Relaxed structures from a DFT study of Sn on P's site at the intrinsic stacking fault on (111) in GaP (F-43m)

They can include metastable forms, forms that only their symmetry keeps from distorting, and reference structures, such as a clean host or a free molecule. Many lattices were held, and may come from another functional. Learned potentials proposed many of the starting structures, and made any amorphous part.

A periodic cell with the fault and a point defect at one site (96 Ga, 95 P and 1 Sn atoms, charge -1), relaxed in r2SCAN:
192
Lattice="11.5961 -6.695 0 0 13.3901 0 0 0 25.2799" pbc="T T T"
Sn 0.002 0 2.349
P 7.732 0 2.343
P 3.867 6.695 2.343
P 5.809 -3.353 2.352
P 9.648 -3.294 2.357
P 3.922 -0.012 2.357
P 5.79 3.343 2.352
P 9.627 3.305 2.357
P 1.952 3.402 2.357
P 0.001 6.706 2.352
P 7.678 6.683 2.357
P 1.972 10 2.357
Ga 7.745 -4.47 3.132
Ga 5.831 -1.123 3.133
Ga 9.656 -1.085 3.133
Ga 3.855 2.225 3.132
Ga 7.71 2.208 3.133
Ga 1.944 5.61 3.133
Ga 5.769 5.573 3.133
Ga 0.002 8.94 3.132
Ga 3.889 8.903 3.133
Ga 2.042 -1.178 3.183
Ga 0.002 2.357 3.182
Ga 9.558 5.516 3.182
P 7.735 -4.466 5.505
P 1.972 -1.14 5.55
P 5.803 -1.123 5.509
P 9.667 -1.109 5.509
P 3.863 2.23 5.506
P 7.722 2.23 5.51
P 0.001 2.276 5.55
P 1.93 5.586 5.51
P 5.794 5.572 5.509
P 9.625 5.555 5.55
P 0 8.928 5.506
P 3.874 8.925 5.509
Ga 9.67 -5.583 6.285
Ga 3.885 -2.243 6.332
Ga 7.738 -2.232 6.291
Ga 1.928 1.112 6.285
Ga 5.795 1.11 6.291
Ga 9.66 1.121 6.291
Ga 0 4.484 6.332
Ga 3.859 4.463 6.291
Ga 7.713 4.452 6.332
Ga 1.937 7.816 6.291
Ga 5.802 7.805 6.291
Ga 0.001 11.163 6.285
P 9.662 -5.579 8.661
P 3.881 -2.242 8.693
P 7.734 -2.233 8.664
P 1.932 1.116 8.661
P 5.793 1.113 8.664
P 9.661 1.12 8.664
P -0.001 4.483 8.693
P 3.86 4.462 8.664
P 7.713 4.454 8.694
P 11.595 4.462 8.661
P 1.932 7.815 8.664
P 5.8 7.808 8.664
Ga 5.81 -3.355 9.47
Ga 9.664 -3.348 9.457
Ga -0.001 0 9.45
Ga 3.863 -0.002 9.457
Ga 7.729 0 9.454
Ga 11.595 0.016 9.47
Ga 1.93 3.347 9.458
Ga 5.783 3.34 9.47
Ga 9.662 3.35 9.457
Ga 3.864 6.695 9.454
Ga 7.731 6.694 9.457
Ga 1.932 10.045 9.457
P 11.594 -6.694 11.832
P 5.801 -3.35 11.845
P 9.661 -3.347 11.836
P 3.863 0.002 11.837
P 7.728 0.001 11.835
P 11.594 0.008 11.846
P 1.931 3.348 11.837
P 5.79 3.346 11.846
P 9.662 3.348 11.837
P 3.863 6.696 11.835
P 7.729 6.697 11.836
P 1.929 10.043 11.837
Ga 9.662 -5.579 12.63
Ga 3.863 -2.231 12.625
Ga 7.731 -2.229 12.634
Ga 11.594 -2.23 12.626
Ga 1.929 1.116 12.631
Ga 5.795 1.114 12.634
Ga 9.658 1.119 12.634
Ga 3.86 4.466 12.634
Ga 7.728 4.464 12.625
Ga 11.594 4.465 12.631
Ga 1.933 7.814 12.634
Ga 5.796 7.809 12.634
P 9.662 -5.577 15.007
P 3.861 -2.228 15
P 7.729 -2.228 15.009
P 11.594 -2.232 15
P 1.93 1.118 15.007
P 5.797 1.118 15.009
P 9.66 1.118 15.009
P 3.864 4.467 15.009
P 7.732 4.467 15
P 11.595 4.466 15.007
P 1.932 7.813 15.009
P 5.795 7.813 15.009
Ga 11.594 -6.693 15.799
Ga 5.792 -3.342 15.792
Ga 9.663 -3.344 15.796
Ga 3.864 0.002 15.796
Ga 7.729 0.002 15.803
Ga 11.595 -0.003 15.792
Ga 1.93 3.35 15.796
Ga 5.801 3.353 15.792
Ga 9.661 3.351 15.796
Ga 3.864 6.697 15.803
Ga 7.729 6.697 15.796
Ga 1.932 10.045 15.796
P 5.788 -3.34 18.151
P 9.662 -3.345 18.157
P -0.001 0.002 18.161
P 3.865 0.003 18.157
P 7.73 0.003 18.165
P 1.933 3.35 18.157
P 9.663 3.349 18.157
P 5.806 3.355 18.152
P -0.001 6.687 18.152
P 3.865 6.697 18.165
P 7.73 6.698 18.157
P 1.932 10.044 18.157
Ga 7.72 -4.455 18.933
Ga 3.875 2.24 18.933
Ga 0 8.917 18.933
Ga 1.934 -1.115 18.95
Ga 5.795 -1.112 18.953
Ga 9.662 -1.116 18.953
Ga -0.001 2.236 18.95
Ga 7.733 2.235 18.953
Ga 1.932 5.579 18.953
Ga 5.8 5.583 18.953
Ga 9.661 5.581 18.95
Ga 3.863 8.93 18.953
P 7.712 -4.45 21.286
P 1.933 -1.114 21.309
P 5.796 -1.111 21.316
P 9.663 -1.118 21.316
P 0.001 2.232 21.309
P 3.886 2.245 21.286
P 7.735 2.235 21.316
P 1.934 5.577 21.316
P 5.802 5.584 21.316
P 9.666 5.581 21.309
P 0.001 8.905 21.286
P 3.863 8.93 21.316
Ga 9.638 -5.562 22.075
Ga 3.862 -2.227 22.11
Ga 7.728 -2.23 22.107
Ga 1.96 1.133 22.076
Ga 5.801 1.121 22.107
Ga 9.666 1.115 22.107
Ga 0.001 4.46 22.11
Ga 3.87 4.465 22.107
Ga 7.736 4.468 22.11
Ga 1.932 7.809 22.107
Ga 5.798 7.816 22.107
Ga 0.001 11.13 22.076
P 9.645 -5.566 24.415
P 1.957 1.129 24.415
P 0.003 11.134 24.415
P 3.867 -2.23 24.474
P 7.734 -2.233 24.47
P 5.798 1.117 24.47
P 9.666 1.118 24.47
P 0.002 4.463 24.474
P 3.866 4.463 24.47
P 7.734 4.465 24.474
P 1.934 7.813 24.47
P 5.803 7.812 24.47
Ga 0.003 0.001 25.125
Ga 9.668 -3.355 25.268
Ga 5.801 -3.347 25.265
Ga 3.86 0.003 25.268
Ga 7.733 0.001 25.257
Ga 1.932 3.341 25.268
Ga 5.8 3.349 25.265
Ga 9.671 3.354 25.268
Ga 0.002 6.696 25.265
Ga 3.868 6.696 25.257
Ga 7.742 6.698 25.268
Ga 1.93 10.049 25.268

A periodic cell with the fault and a point defect at one site (96 Ga, 95 P and 1 Sn atoms, charge -1), relaxed in r2SCAN:
192
Lattice="11.5961 -6.695 0 0 13.3901 0 0 0 25.2799" pbc="T T T"
Ga 3.975 -0.061 0.026
Ga 1.935 3.474 0.027
Ga 11.489 6.632 0.027
P 9.667 -3.35 2.349
P 5.795 3.346 2.349
P 1.933 10.046 2.349
P 5.807 -3.348 2.354
P 3.906 -0.023 2.393
P 7.736 -0.007 2.354
P 9.655 3.346 2.354
P 1.933 3.393 2.394
P 0.004 6.703 2.354
P 3.862 6.703 2.354
P 7.726 6.688 2.354
P 11.557 6.672 2.394
Ga 1.934 -1.109 3.129
Ga 9.67 -1.117 3.135
Ga 0.007 2.228 3.129
Ga 3.86 2.228 3.129
Ga 7.727 2.226 3.135
Ga 11.593 2.238 3.135
Ga 5.791 5.58 3.135
Ga 3.869 8.933 3.135
Ga 7.735 8.921 3.135
Ga 5.817 -1.126 3.178
Ga 1.933 5.601 3.178
Ga 9.645 5.568 3.177
P 7.734 -4.466 5.508
P 1.932 -1.117 5.506
P 5.814 -1.125 5.54
P 9.667 -1.118 5.509
P -0.001 2.232 5.506
P 3.866 2.232 5.506
P 7.726 2.229 5.509
P 1.932 5.598 5.54
P 5.793 5.577 5.509
P 9.647 5.569 5.54
P -0.001 8.931 5.509
P 3.865 8.931 5.509
Ga 9.665 -5.58 6.298
Ga 3.865 -2.229 6.298
Ga 7.744 -2.239 6.309
Ga 1.933 1.116 6.29
Ga 5.796 1.115 6.298
Ga 9.663 1.116 6.291
Ga 0.001 4.462 6.298
Ga 3.863 4.462 6.298
Ga 7.717 4.456 6.309
Ga 1.933 7.826 6.31
Ga 5.798 7.811 6.29
Ga 0 11.16 6.298
P 9.663 -5.578 8.665
P 3.864 -2.231 8.666
P 7.737 -2.235 8.673
P 11.595 -2.232 8.666
P 1.932 1.116 8.66
P 5.797 1.117 8.666
P 9.662 1.116 8.659
P 3.865 4.463 8.666
P 7.723 4.46 8.674
P 1.932 7.819 8.674
P 5.797 7.811 8.659
P 0 11.158 8.666
Ga 9.667 -3.35 9.464
Ga 0 0.001 9.454
Ga 3.864 0.001 9.455
Ga 7.73 0.001 9.454
Ga 11.594 0.001 9.454
Ga 1.932 3.347 9.455
Ga 5.793 3.346 9.465
Ga 9.663 3.347 9.455
Ga 3.865 6.696 9.454
Ga 7.729 6.696 9.454
Ga 1.932 10.048 9.465
Ga 5.797 10.041 9.453
P 9.663 -3.347 11.838
P -0.001 0.001 11.831
P 3.864 0.001 11.832
P 7.73 0.002 11.83
P 11.593 0 11.83
P 1.931 3.348 11.832
P 5.796 3.348 11.839
P 9.663 3.346 11.831
P 3.866 6.695 11.83
P 7.728 6.697 11.83
P 1.931 10.044 11.838
P 5.796 10.041 11.829
Ga 3.866 -2.231 12.628
Ga 7.726 -2.229 12.624
Ga 1.931 1.116 12.63
Ga 5.797 1.114 12.629
Ga 9.662 1.116 12.632
Ga 0 4.465 12.629
Ga 3.862 4.465 12.629
Ga 7.733 4.466 12.624
Ga 11.593 4.464 12.629
Ga 1.931 7.807 12.624
Ga 5.797 7.811 12.631
Ga 9.661 7.81 12.628
P 9.662 -5.577 15
P 3.865 -2.232 15
P 7.721 -2.225 14.994
P 11.595 -2.23 15.001
P 1.933 1.117 15.004
P 5.799 1.118 15.001
P 9.663 1.117 15.006
P 3.867 4.465 15.001
P 7.74 4.47 14.995
P 1.933 7.801 14.995
P 5.798 7.812 15.005
P 0 11.158 15.001
Ga 11.594 -6.695 15.796
Ga 5.796 -3.346 15.798
Ga 9.653 -3.34 15.779
Ga 3.867 0 15.796
Ga 7.729 0.003 15.799
Ga 9.666 3.349 15.799
Ga 1.933 3.351 15.796
Ga 5.809 3.355 15.779
Ga -0.001 6.694 15.799
Ga 3.866 6.694 15.799
Ga 7.733 6.698 15.799
Ga 1.933 10.031 15.779
P 9.644 -3.335 18.131
P 5.819 3.36 18.132
P 1.933 10.021 18.131
P 5.795 -3.345 18.16
P 0.001 0.001 18.153
P 3.865 0.002 18.153
P 7.729 0.004 18.161
P 1.933 3.347 18.153
P 9.668 3.349 18.161
P 0 6.692 18.161
P 3.867 6.693 18.161
P 7.734 6.699 18.161
Ga 11.571 -4.447 18.92
Ga 3.892 2.248 18.92
Ga 1.934 12.245 18.92
Ga 7.73 -4.459 18.951
Ga 5.795 -1.112 18.954
Ga 9.66 -1.115 18.951
Ga 7.734 2.236 18.952
Ga 1.934 5.575 18.954
Ga 5.803 5.581 18.951
Ga 9.668 5.582 18.954
Ga 0.003 8.924 18.952
Ga 3.864 8.925 18.951
P 7.734 -4.462 21.314
P 11.576 -4.451 21.26
P 5.799 -1.114 21.318
P 9.666 -1.117 21.315
P 3.888 2.245 21.26
P 7.731 2.233 21.315
P 1.934 5.579 21.318
P 5.799 5.579 21.314
P 9.666 5.58 21.318
P 0.002 8.929 21.315
P 3.866 8.93 21.314
P 1.934 12.25 21.26
Ga 1.934 1.116 21.971
Ga 9.672 -5.577 22.112
Ga 3.862 -2.224 22.112
Ga 7.733 -2.231 22.109
Ga 5.792 1.118 22.112
Ga 9.665 1.117 22.102
Ga 0.004 4.456 22.112
Ga 3.864 4.457 22.112
Ga 7.732 4.464 22.11
Ga 1.935 7.812 22.109
Ga 5.799 7.812 22.102
Ga 0.007 11.164 22.112
P 7.742 -2.237 24.476
P 11.581 -2.177 24.481
Sn 1.934 1.117 24.475
P 5.855 1.105 24.48
P 9.665 1.116 24.468
P 11.559 4.421 24.481
P 3.884 4.519 24.48
P 7.722 4.458 24.476
P 1.934 7.823 24.476
P 5.799 7.812 24.468
P 9.609 7.799 24.481
P 3.905 11.118 24.481
Ga 9.678 -3.355 25.255
Ga 7.764 -0.007 25.257
Ga 11.589 0.031 25.257
Ga 5.787 3.341 25.255
Ga 9.642 3.324 25.257
Ga 3.876 6.727 25.257
Ga 7.7 6.688 25.257
Ga 5.822 10.021 25.257
Ga 1.935 10.058 25.256
